Relaxed structures from a DFT study of Re on Mo's site in free-standing monolayer MoSi2N4

They can include metastable forms and reference structures, such as a clean host or a free molecule. Learned potentials proposed many of the starting structures, and made any amorphous part.

A slab (Mo35N144ReSi72, charge +2, net moment 1 μB), relaxed in r2SCAN+rVV10:
252
Lattice="17.3378 0 0 -8.6689 15.015 0 0 0 23" pbc="T T F"
N 1.444 0.834 8.035
N 4.334 0.835 8.035
N 7.224 0.834 8.035
N 10.113 0.834 8.035
N 13.003 0.835 8.035
N 15.893 0.834 8.034
N 0 3.332 8.046
N 2.89 3.336 8.035
N 5.779 3.337 8.034
N 8.669 3.337 8.034
N 11.558 3.337 8.034
N 14.447 3.336 8.035
N -1.445 5.837 8.037
N 1.444 5.837 8.038
N 4.334 5.839 8.035
N 7.224 5.839 8.034
N 10.113 5.839 8.034
N 13.003 5.839 8.035
N -2.89 8.341 8.036
N 0 8.341 8.036
N 2.89 8.341 8.036
N 5.779 8.341 8.035
N 8.668 8.341 8.034
N 11.558 8.341 8.035
N -4.336 10.845 8.038
N -1.446 10.844 8.036
N 1.445 10.844 8.036
N 4.336 10.845 8.037
N 7.224 10.844 8.035
N 10.113 10.844 8.035
N -5.783 13.349 8.046
N -2.892 13.347 8.038
N 0 13.347 8.036
N 2.891 13.347 8.037
N 5.783 13.349 8.046
N 8.668 13.347 8.035
Si 0 1.666 8.506
Si 2.893 1.67 8.513
Si 5.781 1.67 8.516
Si 8.669 1.669 8.516
Si 11.556 1.67 8.516
Si 14.444 1.67 8.513
Si -1.448 4.171 8.518
Si 1.447 4.171 8.519
Si 4.336 4.172 8.516
Si 7.224 4.171 8.516
Si 10.113 4.171 8.516
Si 13.001 4.172 8.516
Si -2.891 6.673 8.517
Si 0 6.673 8.518
Si 2.89 6.673 8.517
Si 5.779 6.673 8.516
Si 8.669 6.672 8.516
Si 11.558 6.673 8.516
Si -4.335 9.175 8.517
Si -1.445 9.176 8.518
Si 1.445 9.176 8.518
Si 4.334 9.175 8.517
Si 7.224 9.173 8.516
Si 10.113 9.173 8.516
Si -5.781 11.676 8.519
Si -2.89 11.678 8.518
Si 0 11.678 8.518
Si 2.889 11.678 8.518
Si 5.78 11.676 8.519
Si 8.668 11.674 8.514
Si -7.226 14.182 8.507
Si -4.333 14.183 8.519
Si -1.445 14.181 8.517
Si 1.444 14.181 8.517
Si 4.332 14.183 8.518
Si 7.226 14.182 8.506
N 0 1.648 10.262
N 2.887 1.667 10.257
N 5.778 1.669 10.258
N 8.669 1.669 10.259
N 11.559 1.669 10.258
N 14.45 1.667 10.257
N -1.445 4.164 10.26
N 1.444 4.164 10.26
N 4.334 4.169 10.258
N 7.224 4.171 10.258
N 10.113 4.171 10.258
N 13.003 4.169 10.258
N -2.891 6.671 10.259
N 0 6.67 10.26
N 2.89 6.671 10.259
N 5.78 6.673 10.259
N 8.669 6.673 10.259
N 11.558 6.673 10.259
N -4.337 9.176 10.259
N -1.446 9.175 10.26
N 1.445 9.175 10.26
N 4.336 9.176 10.259
N 7.225 9.176 10.258
N 10.112 9.176 10.258
N -5.785 11.682 10.261
N -2.893 11.68 10.26
N 0 11.679 10.26
N 2.892 11.68 10.26
N 5.785 11.682 10.26
N 8.668 11.681 10.257
N -7.242 14.191 10.263
N -4.341 14.184 10.261
N -1.447 14.182 10.259
N 1.446 14.182 10.259
N 4.34 14.184 10.26
N 7.241 14.191 10.262
Re -0.001 0 11.5
Mo 2.885 0.003 11.5
Mo 5.777 0.002 11.5
Mo 8.669 0.001 11.5
Mo 11.56 0.002 11.5
Mo 14.452 0.003 11.5
Mo 1.445 2.497 11.5
Mo 4.335 2.503 11.5
Mo 7.224 2.503 11.5
Mo 10.113 2.503 11.5
Mo 13.003 2.503 11.5
Mo 15.892 2.497 11.5
Mo 0 5.001 11.5
Mo 2.89 5.002 11.5
Mo 5.78 5.005 11.5
Mo 8.669 5.005 11.5
Mo 11.557 5.005 11.5
Mo 14.447 5.002 11.5
Mo -1.446 7.506 11.5
Mo 1.445 7.506 11.5
Mo 4.335 7.507 11.5
Mo 7.224 7.507 11.5
Mo 10.113 7.507 11.5
Mo 13.002 7.507 11.5
Mo -2.892 10.01 11.5
Mo 0 10.01 11.5
Mo 2.891 10.01 11.5
Mo 5.782 10.01 11.5
Mo 8.668 10.009 11.5
Mo 11.555 10.01 11.5
Mo -4.338 12.514 11.5
Mo -1.446 12.514 11.5
Mo 1.446 12.514 11.5
Mo 4.338 12.514 11.5
Mo 7.228 12.515 11.5
Mo 10.109 12.515 11.5
N 0 1.648 12.737
N 2.887 1.667 12.743
N 5.778 1.669 12.742
N 8.669 1.669 12.741
N 11.559 1.669 12.742
N 14.45 1.667 12.743
N -1.445 4.164 12.739
N 1.444 4.164 12.74
N 4.334 4.169 12.742
N 7.224 4.171 12.741
N 10.113 4.171 12.741
N 13.003 4.169 12.742
N -2.891 6.671 12.741
N 0 6.67 12.74
N 2.89 6.671 12.741
N 5.78 6.673 12.741
N 8.669 6.673 12.742
N 11.558 6.673 12.741
N -4.337 9.176 12.741
N -1.446 9.175 12.74
N 1.445 9.175 12.74
N 4.336 9.176 12.741
N 7.225 9.176 12.742
N 10.112 9.176 12.742
N -5.785 11.682 12.74
N -2.893 11.68 12.74
N 0 11.679 12.74
N 2.892 11.68 12.74
N 5.785 11.682 12.74
N 8.668 11.681 12.743
N -7.242 14.191 12.737
N -4.341 14.184 12.74
N -1.447 14.182 12.741
N 1.446 14.182 12.741
N 4.34 14.184 12.739
N 7.241 14.191 12.737
Si 0 1.666 14.493
Si 2.893 1.67 14.486
Si 5.781 1.67 14.484
Si 8.669 1.669 14.484
Si 11.556 1.67 14.484
Si 14.444 1.67 14.486
Si -1.448 4.171 14.481
Si 1.447 4.171 14.481
Si 4.336 4.172 14.484
Si 7.225 4.171 14.484
Si 10.113 4.171 14.484
Si 13.001 4.172 14.484
Si -2.891 6.673 14.483
Si 0 6.673 14.482
Si 2.89 6.673 14.483
Si 5.779 6.673 14.484
Si 8.669 6.672 14.484
Si 11.558 6.673 14.484
Si -4.335 9.175 14.483
Si -1.445 9.176 14.482
Si 1.445 9.176 14.482
Si 4.334 9.175 14.483
Si 7.224 9.173 14.484
Si 10.113 9.173 14.484
Si -5.781 11.676 14.482
Si -2.89 11.678 14.482
Si 0 11.678 14.482
Si 2.889 11.678 14.482
Si 5.78 11.676 14.482
Si 8.668 11.674 14.487
Si -7.226 14.182 14.494
Si -4.333 14.183 14.481
Si -1.445 14.181 14.483
Si 1.444 14.181 14.483
Si 4.332 14.183 14.481
Si 7.226 14.182 14.493
N 1.444 0.834 14.965
N 4.334 0.835 14.965
N 7.224 0.834 14.965
N 10.113 0.834 14.965
N 13.003 0.834 14.965
N 15.893 0.834 14.965
N 0 3.332 14.954
N 2.89 3.337 14.965
N 5.779 3.337 14.966
N 8.669 3.337 14.966
N 11.558 3.337 14.966
N 14.447 3.336 14.965
N -1.445 5.837 14.962
N 1.444 5.837 14.963
N 4.334 5.839 14.965
N 7.224 5.839 14.966
N 10.113 5.839 14.966
N 13.003 5.839 14.965
N -2.89 8.341 14.964
N 0 8.341 14.964
N 2.89 8.341 14.964
N 5.779 8.341 14.966
N 8.668 8.341 14.966
N 11.558 8.341 14.965
N -4.336 10.845 14.963
N -1.446 10.844 14.964
N 1.445 10.844 14.964
N 4.336 10.845 14.963
N 7.224 10.844 14.965
N 10.113 10.844 14.965
N -5.783 13.349 14.954
N -2.892 13.347 14.963
N 0 13.347 14.964
N 2.891 13.347 14.963
N 5.783 13.349 14.954
N 8.669 13.347 14.966

A slab (Mo35N144ReSi72, charge +1), relaxed in r2SCAN+rVV10:
252
Lattice="17.3378 0 0 -8.6689 15.015 0 0 0 23" pbc="T T F"
N 1.444 0.834 8.028
N 4.334 0.835 8.029
N 7.224 0.834 8.029
N 10.114 0.834 8.029
N 13.003 0.835 8.029
N 15.893 0.834 8.028
N 0 3.332 8.04
N 2.889 3.336 8.029
N 5.779 3.337 8.028
N 8.669 3.337 8.029
N 11.558 3.337 8.029
N 14.448 3.336 8.029
N -1.445 5.837 8.032
N 1.444 5.837 8.032
N 4.334 5.839 8.029
N 7.224 5.839 8.029
N 10.113 5.839 8.029
N 13.003 5.839 8.029
N -2.89 8.341 8.03
N 0 8.341 8.031
N 2.89 8.341 8.03
N 5.779 8.342 8.029
N 8.669 8.341 8.028
N 11.558 8.342 8.029
N -4.337 10.845 8.032
N -1.446 10.845 8.031
N 1.445 10.845 8.031
N 4.336 10.845 8.032
N 7.224 10.844 8.029
N 10.113 10.844 8.029
N -5.784 13.349 8.04
N -2.892 13.348 8.032
N 0 13.347 8.03
N 2.892 13.348 8.032
N 5.783 13.349 8.04
N 8.668 13.347 8.028
Si 0 1.666 8.508
Si 2.893 1.67 8.515
Si 5.781 1.67 8.518
Si 8.669 1.669 8.519
Si 11.556 1.67 8.518
Si 14.444 1.67 8.515
Si -1.448 4.171 8.521
Si 1.447 4.171 8.521
Si 4.336 4.172 8.518
Si 7.225 4.171 8.519
Si 10.113 4.171 8.519
Si 13.001 4.172 8.518
Si -2.891 6.673 8.52
Si 0 6.673 8.521
Si 2.89 6.673 8.52
Si 5.78 6.673 8.519
Si 8.669 6.672 8.519
Si 11.557 6.673 8.519
Si -4.335 9.175 8.52
Si -1.445 9.176 8.52
Si 1.445 9.176 8.52
Si 4.335 9.175 8.52
Si 7.224 9.173 8.518
Si 10.113 9.173 8.518
Si -5.781 11.676 8.52
Si -2.89 11.678 8.52
Si 0 11.678 8.52
Si 2.889 11.678 8.52
Si 5.78 11.676 8.521
Si 8.669 11.674 8.515
Si -7.227 14.182 8.508
Si -4.333 14.183 8.52
Si -1.445 14.182 8.52
Si 1.444 14.182 8.52
Si 4.332 14.183 8.521
Si 7.226 14.182 8.508
N 0 1.648 10.261
N 2.887 1.667 10.255
N 5.778 1.669 10.256
N 8.669 1.669 10.256
N 11.559 1.669 10.256
N 14.45 1.667 10.255
N -1.445 4.164 10.258
N 1.444 4.164 10.258
N 4.334 4.169 10.256
N 7.224 4.171 10.256
N 10.113 4.171 10.256
N 13.003 4.169 10.256
N -2.89 6.671 10.257
N 0 6.67 10.257
N 2.89 6.671 10.257
N 5.779 6.673 10.256
N 8.669 6.673 10.256
N 11.558 6.673 10.256
N -4.337 9.176 10.256
N -1.446 9.175 10.257
N 1.445 9.175 10.257
N 4.336 9.176 10.257
N 7.225 9.176 10.256
N 10.112 9.176 10.255
N -5.785 11.682 10.258
N -2.893 11.68 10.257
N 0 11.679 10.257
N 2.892 11.68 10.257
N 5.785 11.682 10.258
N 8.669 11.681 10.255
N -7.242 14.191 10.26
N -4.341 14.184 10.258
N -1.447 14.182 10.257
N 1.446 14.182 10.257
N 4.34 14.184 10.258
N 7.242 14.191 10.261
Re 0 0 11.5
Mo 2.885 0.002 11.5
Mo 5.777 0.002 11.5
Mo 8.669 0.001 11.5
Mo 11.56 0.002 11.5
Mo 14.452 0.002 11.5
Mo 1.445 2.498 11.5
Mo 4.334 2.503 11.5
Mo 7.224 2.503 11.5
Mo 10.113 2.503 11.5
Mo 13.003 2.503 11.5
Mo 15.893 2.498 11.5
Mo 0 5.002 11.5
Mo 2.89 5.003 11.5
Mo 5.779 5.005 11.5
Mo 8.669 5.005 11.5
Mo 11.558 5.005 11.5
Mo 14.447 5.003 11.5
Mo -4.336 7.507 11.5
Mo -1.446 7.506 11.5
Mo 1.445 7.506 11.5
Mo 4.335 7.507 11.5
Mo 7.224 7.507 11.5
Mo 10.113 7.507 11.5
Mo -2.891 10.01 11.5
Mo 0 10.01 11.5
Mo 2.891 10.01 11.5
Mo 5.781 10.01 11.5
Mo 8.669 10.01 11.5
Mo 11.556 10.01 11.5
Mo -4.338 12.514 11.5
Mo -1.446 12.513 11.5
Mo 1.445 12.513 11.5
Mo 4.337 12.514 11.5
Mo 7.228 12.515 11.5
Mo 10.109 12.515 11.5
N 0 1.648 12.74
N 2.887 1.667 12.745
N 5.778 1.669 12.745
N 8.669 1.669 12.744
N 11.559 1.669 12.745
N 14.45 1.667 12.745
N -1.445 4.164 12.742
N 1.444 4.164 12.742
N 4.334 4.169 12.745
N 7.224 4.171 12.744
N 10.113 4.171 12.745
N 13.003 4.169 12.745
N -2.89 6.671 12.744
N 0 6.67 12.743
N 2.89 6.671 12.744
N 5.779 6.673 12.744
N 8.669 6.673 12.744
N 11.558 6.673 12.744
N -4.337 9.177 12.743
N -1.446 9.175 12.743
N 1.445 9.175 12.743
N 4.336 9.177 12.744
N 7.225 9.177 12.744
N 10.112 9.177 12.744
N -5.785 11.682 12.742
N -2.893 11.68 12.743
N 0 11.679 12.743
N 2.892 11.68 12.743
N 5.785 11.682 12.742
N 8.669 11.681 12.745
N -7.242 14.191 12.739
N -4.341 14.184 12.742
N -1.447 14.182 12.744
N 1.446 14.182 12.744
N 4.34 14.184 12.742
N 7.242 14.191 12.739
Si 0 1.666 14.492
Si 2.893 1.67 14.485
Si 5.781 1.67 14.482
Si 8.669 1.669 14.481
Si 11.556 1.67 14.482
Si 14.444 1.67 14.485
Si -1.448 4.171 14.48
Si 1.447 4.171 14.48
Si 4.336 4.172 14.482
Si 7.225 4.171 14.482
Si 10.113 4.171 14.482
Si 13.001 4.172 14.482
Si -2.891 6.673 14.481
Si 0 6.673 14.48
Si 2.89 6.673 14.481
Si 5.78 6.673 14.481
Si 8.669 6.672 14.482
Si 11.558 6.673 14.481
Si -4.335 9.175 14.48
Si -1.445 9.176 14.48
Si 1.445 9.176 14.48
Si 4.335 9.175 14.481
Si 7.224 9.173 14.482
Si 10.113 9.173 14.482
Si -5.781 11.676 14.479
Si -2.89 11.678 14.48
Si 0 11.678 14.48
Si 2.889 11.678 14.48
Si 5.78 11.676 14.48
Si 8.669 11.674 14.485
Si -7.226 14.182 14.492
Si -4.333 14.183 14.479
Si -1.445 14.182 14.481
Si 1.444 14.182 14.481
Si 4.332 14.183 14.48
Si 7.226 14.182 14.492
N 1.444 0.834 14.972
N 4.334 0.834 14.971
N 7.224 0.834 14.971
N 10.114 0.834 14.971
N 13.003 0.834 14.971
N 15.893 0.834 14.972
N 0 3.332 14.96
N 2.889 3.336 14.971
N 5.779 3.337 14.972
N 8.669 3.337 14.972
N 11.558 3.337 14.972
N 14.448 3.336 14.971
N -1.445 5.836 14.969
N 1.444 5.836 14.969
N 4.334 5.839 14.971
N 7.224 5.839 14.971
N 10.113 5.839 14.971
N 13.003 5.839 14.971
N -2.89 8.341 14.97
N 0 8.341 14.969
N 2.89 8.341 14.97
N 5.779 8.342 14.971
N 8.669 8.341 14.972
N 11.558 8.342 14.971
N -4.337 10.846 14.968
N -1.446 10.845 14.969
N 1.445 10.845 14.969
N 4.336 10.846 14.968
N 7.224 10.844 14.971
N 10.113 10.844 14.971
N -5.784 13.349 14.96
N -2.892 13.348 14.968
N 0 13.347 14.97
N 2.892 13.348 14.968
N 5.783 13.349 14.96
N 8.669 13.347 14.972

A slab (Mo35N144ReSi72, net moment 1 μB), relaxed in r2SCAN+rVV10:
252
Lattice="17.3378 0 0 -8.6689 15.015 0 0 0 23" pbc="T T F"
N 1.444 0.834 8.029
N 4.334 0.834 8.027
N 7.224 0.834 8.026
N 10.113 0.834 8.026
N 13.003 0.834 8.027
N 15.893 0.834 8.029
N 0 3.332 8.039
N 2.89 3.336 8.027
N 5.779 3.337 8.026
N 8.669 3.337 8.026
N 11.558 3.337 8.026
N 14.448 3.336 8.027
N -1.445 5.837 8.029
N 1.444 5.837 8.029
N 4.334 5.839 8.026
N 7.224 5.839 8.026
N 10.113 5.839 8.026
N 13.003 5.839 8.026
N -2.89 8.342 8.027
N 0 8.341 8.027
N 2.889 8.341 8.027
N 5.779 8.342 8.026
N 8.669 8.342 8.026
N 11.558 8.342 8.026
N -4.336 10.845 8.029
N -1.446 10.844 8.027
N 1.445 10.844 8.027
N 4.336 10.845 8.029
N 7.224 10.844 8.027
N 10.113 10.844 8.027
N -5.784 13.349 8.038
N -2.892 13.347 8.029
N 0 13.347 8.027
N 2.891 13.347 8.029
N 5.783 13.349 8.038
N 8.669 13.347 8.029
Si 0 1.666 8.519
Si 2.893 1.67 8.521
Si 5.781 1.669 8.524
Si 8.669 1.669 8.524
Si 11.556 1.669 8.524
Si 14.445 1.67 8.521
Si -1.448 4.171 8.526
Si 1.447 4.171 8.526
Si 4.336 4.172 8.524
Si 7.225 4.171 8.523
Si 10.113 4.171 8.523
Si 13.001 4.172 8.524
Si -2.891 6.674 8.524
Si 0 6.673 8.525
Si 2.89 6.673 8.524
Si 5.779 6.673 8.524
Si 8.669 6.672 8.523
Si 11.558 6.673 8.524
Si -4.335 9.175 8.524
Si -1.445 9.176 8.524
Si 1.445 9.176 8.524
Si 4.334 9.175 8.524
Si 7.224 9.173 8.524
Si 10.114 9.173 8.524
Si -5.78 11.676 8.526
Si -2.89 11.678 8.525
Si 0 11.678 8.524
Si 2.889 11.678 8.525
Si 5.78 11.676 8.526
Si 8.669 11.674 8.521
Si -7.226 14.182 8.519
Si -4.333 14.183 8.526
Si -1.445 14.181 8.524
Si 1.444 14.181 8.524
Si 4.332 14.183 8.526
Si 7.226 14.182 8.519
N 0 1.652 10.266
N 2.888 1.668 10.256
N 5.78 1.668 10.257
N 8.669 1.67 10.257
N 11.557 1.668 10.257
N 14.449 1.668 10.256
N -1.447 4.166 10.26
N 1.446 4.166 10.26
N 4.334 4.172 10.257
N 7.223 4.17 10.257
N 10.114 4.17 10.257
N 13.003 4.172 10.257
N -2.889 6.672 10.257
N 0 6.673 10.258
N 2.889 6.672 10.257
N 5.78 6.673 10.257
N 8.669 6.674 10.257
N 11.557 6.673 10.257
N -4.335 9.177 10.257
N -1.446 9.175 10.257
N 1.446 9.175 10.257
N 4.335 9.177 10.257
N 7.223 9.175 10.257
N 10.115 9.175 10.257
N -5.784 11.679 10.259
N -2.89 11.678 10.258
N 0 11.68 10.257
N 2.889 11.678 10.258
N 5.784 11.679 10.259
N 8.669 11.679 10.256
N -7.239 14.189 10.266
N -4.338 14.184 10.259
N -1.446 14.181 10.257
N 1.446 14.181 10.257
N 4.337 14.184 10.26
N 7.238 14.189 10.266
Re 0 0 11.5
Mo 2.891 0.005 11.5
Mo 5.78 0 11.5
Mo 8.669 0 11.5
Mo 11.557 0 11.5
Mo 14.446 0.005 11.5
Mo 1.45 2.501 11.5
Mo 4.336 2.503 11.5
Mo 7.224 2.503 11.5
Mo 10.113 2.503 11.5
Mo 13.001 2.503 11.5
Mo 15.887 2.501 11.5
Mo -2.89 5.006 11.5
Mo 0 5.004 11.5
Mo 2.89 5.006 11.5
Mo 5.78 5.005 11.5
Mo 8.669 5.005 11.5
Mo 11.557 5.005 11.5
Mo -4.335 7.507 11.5
Mo -1.446 7.508 11.5
Mo 1.445 7.508 11.5
Mo 4.334 7.507 11.5
Mo 7.224 7.507 11.5
Mo 10.113 7.507 11.5
Mo -5.779 10.009 11.5
Mo -2.89 10.009 11.5
Mo 0 10.01 11.5
Mo 2.89 10.009 11.5
Mo 5.778 10.009 11.5
Mo 8.669 10.008 11.5
Mo -4.336 12.513 11.5
Mo -1.445 12.513 11.5
Mo 1.444 12.513 11.5
Mo 4.335 12.513 11.5
Mo 7.227 12.508 11.5
Mo 10.11 12.508 11.5
N 0 1.652 12.734
N 2.888 1.668 12.744
N 5.78 1.668 12.743
N 8.669 1.67 12.743
N 11.557 1.668 12.743
N 14.449 1.668 12.744
N -1.447 4.166 12.741
N 1.446 4.166 12.741
N 4.334 4.172 12.743
N 7.223 4.17 12.743
N 10.114 4.17 12.743
N 13.003 4.172 12.743
N -2.889 6.672 12.743
N 0 6.673 12.742
N 2.889 6.672 12.743
N 5.78 6.672 12.743
N 8.669 6.674 12.743
N 11.557 6.673 12.743
N -4.335 9.177 12.743
N -1.446 9.175 12.743
N 1.446 9.175 12.743
N 4.335 9.177 12.743
N 7.223 9.175 12.743
N 10.115 9.175 12.743
N -5.784 11.679 12.74
N -2.89 11.678 12.742
N 0 11.68 12.743
N 2.889 11.678 12.742
N 5.783 11.679 12.74
N 8.669 11.679 12.744
N -7.239 14.189 12.734
N -4.338 14.184 12.74
N -1.446 14.181 12.743
N 1.446 14.181 12.743
N 4.337 14.184 12.741
N 7.238 14.189 12.734
Si 0 1.666 14.481
Si 2.893 1.67 14.479
Si 5.781 1.669 14.476
Si 8.669 1.669 14.476
Si 11.556 1.669 14.476
Si 14.444 1.67 14.479
Si -1.448 4.171 14.474
Si 1.447 4.171 14.474
Si 4.336 4.172 14.476
Si 7.224 4.171 14.477
Si 10.113 4.171 14.477
Si 13.001 4.172 14.476
Si -2.891 6.673 14.476
Si 0 6.673 14.475
Si 2.89 6.673 14.476
Si 5.779 6.673 14.476
Si 8.669 6.672 14.477
Si 11.558 6.673 14.476
Si -4.335 9.175 14.476
Si -1.445 9.176 14.476
Si 1.445 9.176 14.476
Si 4.334 9.175 14.476
Si 7.224 9.173 14.476
Si 10.114 9.173 14.476
Si -5.78 11.676 14.474
Si -2.89 11.678 14.475
Si 0 11.678 14.476
Si 2.889 11.678 14.475
Si 5.78 11.676 14.474
Si 8.669 11.674 14.479
Si -7.226 14.182 14.481
Si -4.333 14.183 14.474
Si -1.445 14.181 14.476
Si 1.444 14.181 14.476
Si 4.332 14.183 14.474
Si 7.226 14.182 14.481
N 1.444 0.834 14.971
N 4.334 0.834 14.973
N 7.224 0.834 14.974
N 10.113 0.834 14.974
N 13.003 0.834 14.973
N 15.893 0.834 14.971
N 0 3.332 14.962
N 2.89 3.336 14.973
N 5.779 3.337 14.974
N 8.669 3.337 14.974
N 11.558 3.337 14.974
N 14.447 3.336 14.973
N -1.445 5.837 14.971
N 1.444 5.837 14.971
N 4.334 5.839 14.974
N 7.224 5.839 14.974
N 10.113 5.839 14.974
N 13.003 5.839 14.974
N -2.89 8.341 14.973
N 0 8.341 14.973
N 2.889 8.342 14.973
N 5.779 8.342 14.974
N 8.669 8.341 14.974
N 11.558 8.342 14.974
N -4.336 10.845 14.971
N -1.446 10.844 14.973
N 1.445 10.844 14.973
N 4.336 10.846 14.971
N 7.224 10.844 14.973
N 10.113 10.844 14.973
N -5.784 13.349 14.961
N -2.892 13.347 14.971
N 0 13.347 14.973
N 2.891 13.347 14.971
N 5.783 13.349 14.962
N 8.669 13.347 14.971
